Relaxed structures: Pm-3m Ba3SnO(110) on Pmc21 ScAlN2(110) [wurtzite (10-10)]

3 cells of Ba3SnO(110) on 4 of ScAlN2(110), with [1-11] along [001]; the film is strained by +4.8% and +1.9% in the plane and −1.7% along its normal. The learned potential PET-MAD placed the film on the substrate, for up to three pairs of terminations. DFT then relaxed up to 6 Å on each side of the interface, with the rest of the substrate held and the rest of the film rigid, and the same atoms of each slab alone.

The interface (56 Al, 27 Ba, 112 N, 9 O, 56 Sc and 9 Sn atoms), relaxed in r2SCAN+rVV10:
269
Lattice="9.8678 0 0 0 13.5687 0 0 0 44.8" pbc="T T F"
Sc 2.516 4.677 6.993
Sc 7.449 4.677 6.993
Sc 2.516 11.462 6.993
Sc 7.449 11.462 6.993
N 4.404 1.122 7.11
N 9.338 1.122 7.11
N 4.404 7.907 7.11
N 9.338 7.907 7.11
N 4.497 4.73 7.152
N 9.431 4.73 7.152
N 4.497 11.514 7.152
N 9.431 11.514 7.152
Al 2.668 1.223 7.475
Al 7.602 1.223 7.475
Al 2.668 8.007 7.475
Al 7.602 8.007 7.475
N 1.935 6.409 7.926
N 6.869 6.409 7.926
N 1.935 13.193 7.926
N 6.869 13.193 7.926
Sc 4.923 2.88 7.983
Sc 9.857 2.88 7.983
Al 0.035 6.357 7.959
Al 4.969 6.357 7.959
Sc 4.923 9.665 7.983
Sc 9.857 9.665 7.983
Al 0.035 13.141 7.959
Al 4.969 13.141 7.959
N 2.164 2.896 8.088
N 7.098 2.896 8.088
N 2.164 9.681 8.088
N 7.098 9.681 8.088
N 4.607 6.376 9.922
N 9.541 6.376 9.922
N 4.607 13.16 9.922
N 9.541 13.16 9.922
N 4.436 2.754 10.011
N 9.37 2.754 10.011
Al 2.566 2.873 10.005
Al 7.5 2.873 10.005
Sc 2.455 6.293 9.953
Sc 7.389 6.293 9.953
N 4.436 9.538 10.011
N 9.37 9.538 10.011
Al 2.566 9.657 10.005
Al 7.5 9.657 10.005
Sc 2.455 13.078 9.953
Sc 7.389 13.078 9.953
N 1.97 1.298 10.815
N 6.903 1.298 10.815
N 1.97 8.082 10.815
N 6.903 8.082 10.815
Al 0.078 1.21 10.885
Al 5.011 1.21 10.885
Sc 4.924 4.517 10.928
Sc 9.858 4.517 10.928
Al 0.078 7.995 10.885
Al 5.011 7.995 10.885
Sc 4.924 11.301 10.928
Sc 9.858 11.301 10.928
N 2.157 4.477 10.973
N 7.091 4.477 10.973
N 2.157 11.261 10.973
N 7.091 11.261 10.973
Sc 2.464 1.184 12.813
N 4.626 1.225 12.79
Sc 7.398 1.184 12.813
N 9.56 1.225 12.79
Sc 2.464 7.968 12.813
N 4.626 8.01 12.79
Sc 7.398 7.968 12.813
N 9.56 8.01 12.79
N 4.437 4.391 12.917
N 9.371 4.391 12.917
Al 2.559 4.495 12.858
Al 7.493 4.495 12.858
N 4.437 11.176 12.917
N 9.371 11.176 12.917
Al 2.559 11.279 12.858
Al 7.493 11.279 12.858
N 1.97 2.951 13.726
N 6.904 2.951 13.726
N 1.97 9.735 13.726
N 6.904 9.735 13.726
Al 0.092 2.847 13.784
Al 5.026 2.847 13.784
Sc 4.931 6.158 13.829
Sc 9.865 6.158 13.829
Al 0.092 9.631 13.784
Al 5.026 9.631 13.784
Sc 4.931 12.943 13.829
Sc 9.865 12.943 13.829
N 2.159 6.117 13.853
N 7.093 6.117 13.853
N 2.159 12.901 13.853
N 7.093 12.901 13.853
Sc 2.464 2.81 15.709
Sc 7.398 2.81 15.709
N 4.626 2.852 15.686
N 9.56 2.852 15.686
Sc 2.464 9.594 15.709
N 4.626 9.636 15.686
Sc 7.398 9.594 15.709
N 9.56 9.636 15.686
N 4.437 6.018 15.813
N 9.371 6.018 15.813
Al 2.559 6.121 15.755
Al 7.493 6.121 15.755
N 4.437 12.802 15.813
N 9.371 12.802 15.813
Al 2.559 12.906 15.755
Al 7.493 12.906 15.755
N 1.97 4.577 16.622
N 6.904 4.577 16.622
N 1.97 11.361 16.622
N 6.904 11.361 16.622
N 2.159 0.959 16.749
Sc 4.931 1 16.726
N 7.093 0.959 16.749
Sc 9.865 1 16.726
Al 0.092 4.473 16.68
Al 5.026 4.473 16.68
N 2.159 7.743 16.749
N 7.093 7.743 16.749
Sc 4.931 7.785 16.726
Sc 9.865 7.785 16.726
Al 0.092 11.258 16.68
Al 5.026 11.258 16.68
Sc 2.464 4.436 18.606
Sc 7.398 4.436 18.606
N 4.626 4.478 18.582
N 9.56 4.478 18.582
Sc 2.464 11.221 18.606
Sc 7.398 11.221 18.606
N 4.626 11.262 18.582
N 9.56 11.262 18.582
N 4.437 0.86 18.709
N 9.371 0.86 18.709
Al 2.559 0.963 18.651
Al 7.493 0.963 18.651
N 4.437 7.644 18.709
N 9.371 7.644 18.709
Al 2.559 7.748 18.651
Al 7.493 7.748 18.651
N 1.97 6.203 19.518
N 6.904 6.203 19.518
N 1.97 12.988 19.518
N 6.904 12.988 19.518
N 2.159 2.585 19.645
Sc 4.931 2.627 19.622
N 7.093 2.585 19.645
Sc 9.865 2.627 19.622
Al 0.092 6.1 19.576
Al 5.026 6.1 19.576
N 2.159 9.37 19.645
Sc 4.931 9.411 19.622
N 7.093 9.37 19.645
Sc 9.865 9.411 19.622
Al 0.092 12.884 19.576
Al 5.026 12.884 19.576
Al 2.562 2.595 21.529
Al 7.49 2.598 21.542
Sc 2.425 6.072 21.511
N 4.608 6.106 21.451
Sc 7.417 6.064 21.511
N 9.567 6.088 21.49
Al 2.545 9.364 21.538
Al 7.495 9.368 21.546
Sc 2.462 12.862 21.499
N 4.626 12.885 21.472
Sc 7.382 12.868 21.496
N 9.543 12.914 21.464
N 4.456 2.527 21.62
N 9.372 2.511 21.621
N 4.441 9.287 21.608
N 9.38 9.3 21.622
Al 5.012 0.938 22.438
Al 0.122 0.953 22.45
N 1.991 1.056 22.405
N 6.893 1.06 22.417
Al 5.041 7.706 22.411
N 1.968 7.838 22.441
N 6.92 7.823 22.421
N 2.127 4.195 22.467
Sc 4.941 4.324 22.505
Al 0.091 7.719 22.454
N 2.11 10.993 22.459
N 7.088 11.003 22.502
Sc 4.937 11.051 22.503
Sc 9.823 11.107 22.502
N 7.092 4.199 22.553
Sc 9.834 4.252 22.602
N 4.568 0.938 24.327
Al 2.53 4.24 24.32
N 4.634 7.661 24.284
N 9.515 7.728 24.35
Al 2.48 11.008 24.318
Sc 2.414 0.947 24.435
Sc 7.452 0.919 24.375
N 9.627 0.911 24.362
Al 7.451 11.074 24.412
N 4.425 4.23 24.531
Al 7.445 4.196 24.483
Sc 2.444 7.679 24.463
Sc 7.386 7.684 24.458
N 4.362 10.85 24.506
N 9.336 11.032 24.549
N 9.322 4.081 24.646
Al 5.065 2.589 24.958
Al 0.111 9.387 24.993
Al 5.095 9.271 25.062
N 2.044 5.807 25.209
N 2.023 2.751 25.326
N 7.002 5.819 25.348
N 1.879 9.505 25.282
N 6.883 9.513 25.312
N 2.125 12.596 25.278
N 6.98 12.675 25.313
Al 0.17 2.512 25.397
N 6.811 2.648 25.45
Sc 4.823 12.655 25.435
Sc 9.862 5.929 25.549
Sc 4.959 6.027 25.53
Sc 0.108 12.786 25.56
Ba 2.269 4.291 27.424
Ba 2.622 10.554 27.415
O 4.739 12.441 27.399
Ba 6.811 0.824 27.526
O 9.839 5.695 27.529
Ba 6.875 10.617 27.679
Ba 7.492 4.614 27.797
Sn 0.068 1.661 28.277
Sn 4.507 7.379 28.479
Ba 3.57 0.646 28.838
O 5.311 2.436 29.027
Ba 0.84 6.738 29.663
Sn 9.792 9.984 29.671
Ba 7.098 1.845 30.804
Ba 4.118 4.01 30.773
Ba 3.756 10.349 30.782
Ba 0.522 13.021 30.838
Ba 7.137 8.086 30.928
Sn 3.851 0.427 32.581
O 8.799 0.431 32.581
Ba 0.577 2.686 32.578
Sn 7.14 4.95 32.581
O 2.221 4.954 32.581
Ba 3.866 7.209 32.578
Sn 0.562 9.473 32.581
O 5.51 9.477 32.581
Ba 7.156 11.732 32.578
Ba 6.933 1.684 34.218
Ba 0.355 6.207 34.218
Ba 3.644 10.73 34.218
Ba 3.602 3.974 34.708
Ba 6.891 8.497 34.708
Ba 0.312 13.02 34.708
Sn 0.437 2.782 36.208
Sn 3.727 7.305 36.208
Sn 7.016 11.827 36.208
Ba 3.761 0.407 36.347
Ba 7.051 4.93 36.347
Ba 0.472 9.453 36.347
O 5.983 2.578 36.388
O 9.273 7.101 36.388
O 2.694 11.623 36.388
Ba 7.537 1.315 37.848
Ba 0.958 5.838 37.848
Ba 4.247 10.361 37.848

The strained slab of Pm-3m Ba3SnO(110) alone (27 Ba, 9 O and 9 Sn atoms), relaxed in r2SCAN+rVV10:
45
Lattice="9.8678 0 0 0 13.5687 0 0 0 24" pbc="T T F"
Ba 7.77 1.164 6.684
Ba 1.188 5.677 6.684
Ba 4.475 10.22 6.685
Ba 3.779 0.344 8.148
O 6.194 2.488 8.075
Ba 7.076 4.856 8.15
O 9.467 6.997 8.075
Ba 0.471 9.361 8.147
O 2.907 11.551 8.078
Sn 0.554 2.69 8.441
Sn 3.833 7.219 8.439
Sn 7.134 11.736 8.439
Ba 3.722 3.852 10.117
Ba 7.001 8.371 10.118
Ba 0.432 12.892 10.113
Ba 7.043 1.558 10.234
Ba 0.461 6.078 10.236
Ba 3.746 10.609 10.233
Sn 3.876 0.365 12.046
O 8.824 0.37 12.047
Ba 0.602 2.625 12.044
O 2.245 4.893 12.047
Sn 7.165 4.888 12.046
Ba 3.891 7.148 12.044
Sn 0.587 9.411 12.046
O 5.535 9.416 12.047
Ba 7.18 11.671 12.044
Ba 6.958 1.623 13.684
Ba 0.379 6.146 13.684
Ba 3.669 10.669 13.684
Ba 3.626 3.913 14.173
Ba 6.916 8.436 14.173
Ba 0.337 12.959 14.173
Sn 0.462 2.72 15.674
Sn 3.751 7.243 15.674
Sn 7.04 11.766 15.674
Ba 3.786 0.346 15.812
Ba 7.075 4.869 15.812
Ba 0.497 9.392 15.812
O 6.008 2.516 15.854
O 9.297 7.039 15.854
O 2.719 11.562 15.854
Ba 7.561 1.254 17.314
Ba 0.983 5.777 17.314
Ba 4.272 10.3 17.314
